Relaxed structures: TiAl(101) on YAlO3(100) (orthorhombic perovskite structure)

The metal film is strained to fit the substrate, and the learned potential PET-MAD placed it. DFT then relaxed the substrate's upper half and the film's two nearest planes, with the rest of the film rigid.

The substrate's slab alone (16 Al, 48 O and 16 Y atoms), relaxed in r2SCAN+rVV10:
80
Lattice="0 5.1685 0 -14.7242 0 0 0 0 29.6555" pbc="T T F"
O -14.608 1.645 5.5
O -11.162 1.644 5.5
O -7.245 1.645 5.5
O -3.8 1.644 5.5
Y -9.204 2.442 6.146
Y -1.841 2.442 6.146
O -12.885 4.74 6.19
O -5.522 4.74 6.19
O -9.203 0.217 6.425
O -1.841 0.217 6.425
Al -14.622 0.127 6.499
Al -11.147 0.127 6.499
Al -7.26 0.127 6.499
Al -3.785 0.127 6.499
Y -12.885 2.555 6.552
Y -5.522 2.555 6.552
O -10.752 3.669 7.439
O -7.655 3.669 7.439
O -3.39 3.669 7.439
O -0.292 3.669 7.439
O -14.404 1.036 8.054
O -11.364 1.036 8.054
O -7.042 1.036 8.054
O -4.002 1.036 8.054
Y -9.203 5.053 8.748
Y -1.841 5.053 8.748
O -12.884 3.032 8.93
O -5.522 3.032 8.93
Al -14.692 2.597 9.038
Al -11.076 2.597 9.038
Al -7.33 2.597 9.038
Al -3.714 2.597 9.038
O -9.203 2.171 9.087
O -1.841 2.171 9.087
Y -12.884 0.053 9.427
Y -5.522 0.053 9.427
O -10.72 4.101 10.169
O -7.685 4.101 10.169
O -3.358 4.101 10.169
O -0.323 4.101 10.169
O -14.406 1.522 10.659
O -11.362 1.522 10.659
O -7.044 1.522 10.659
O -4 1.522 10.659
Y -9.203 2.634 11.377
Y -1.841 2.634 11.377
O -12.884 4.752 11.712
O -5.522 4.752 11.712
Al -11.012 0.01 11.772
Al -7.394 0.01 11.772
Al -3.65 0.01 11.772
Al -0.031 0.01 11.772
O -9.203 0.443 11.88
O -1.841 0.443 11.88
Y -12.884 2.468 12.069
Y -5.522 2.468 12.069
O -10.723 3.617 12.753
O -7.683 3.617 12.753
O -3.361 3.617 12.753
O -0.321 3.617 12.753
O -14.43 1.079 13.378
O -11.337 1.08 13.378
O -7.068 1.079 13.378
O -3.975 1.08 13.378
Al -10.94 2.709 14.31
Al -7.466 2.709 14.31
Al -3.577 2.709 14.31
Al -0.104 2.709 14.31
Y -9.203 5.138 14.257
Y -1.841 5.138 14.257
O -12.884 2.803 14.386
O -5.522 2.803 14.386
O -9.203 2.153 14.617
O -1.841 2.153 14.617
Y -12.884 5.025 14.677
Y -5.522 5.025 14.677
O -10.924 4.224 15.312
O -7.482 4.224 15.312
O -3.562 4.224 15.312
O -0.12 4.224 15.312

The strained film alone (20 Al and 20 Ti atoms), relaxed in r2SCAN+rVV10:
40
Lattice="0 5.1685 0 -14.7242 0 0 0 0 29.6555" pbc="T T F"
Al -13.61 1.969 17.647
Al -10.665 1.969 17.647
Al -7.72 1.969 17.647
Al -4.775 1.969 17.647
Al -1.83 1.969 17.647
Ti -12.137 4.522 17.758
Ti -9.193 4.522 17.758
Ti -6.248 4.522 17.758
Ti -3.303 4.522 17.758
Ti -0.358 4.522 17.758
Ti -12.137 0.962 19.939
Ti -9.192 0.962 19.939
Ti -6.247 0.962 19.939
Ti -3.303 0.962 19.939
Ti -0.358 0.962 19.939
Al -13.609 3.547 19.933
Al -10.664 3.547 19.933
Al -7.719 3.547 19.933
Al -4.775 3.547 19.933
Al -1.83 3.547 19.933
Ti -12.137 2.58 22.192
Ti -9.192 2.58 22.192
Ti -6.247 2.58 22.192
Ti -3.302 2.58 22.192
Ti -0.358 2.58 22.192
Al -13.609 5.164 22.192
Al -10.665 5.164 22.192
Al -7.72 5.164 22.192
Al -4.775 5.164 22.192
Al -1.83 5.164 22.192
Al -13.609 1.668 24.5
Al -10.665 1.668 24.5
Al -7.72 1.668 24.5
Al -4.775 1.668 24.5
Al -1.83 1.668 24.5
Ti -12.137 4.253 24.5
Ti -9.192 4.253 24.5
Ti -6.247 4.253 24.5
Ti -3.302 4.253 24.5
Ti -0.358 4.253 24.5
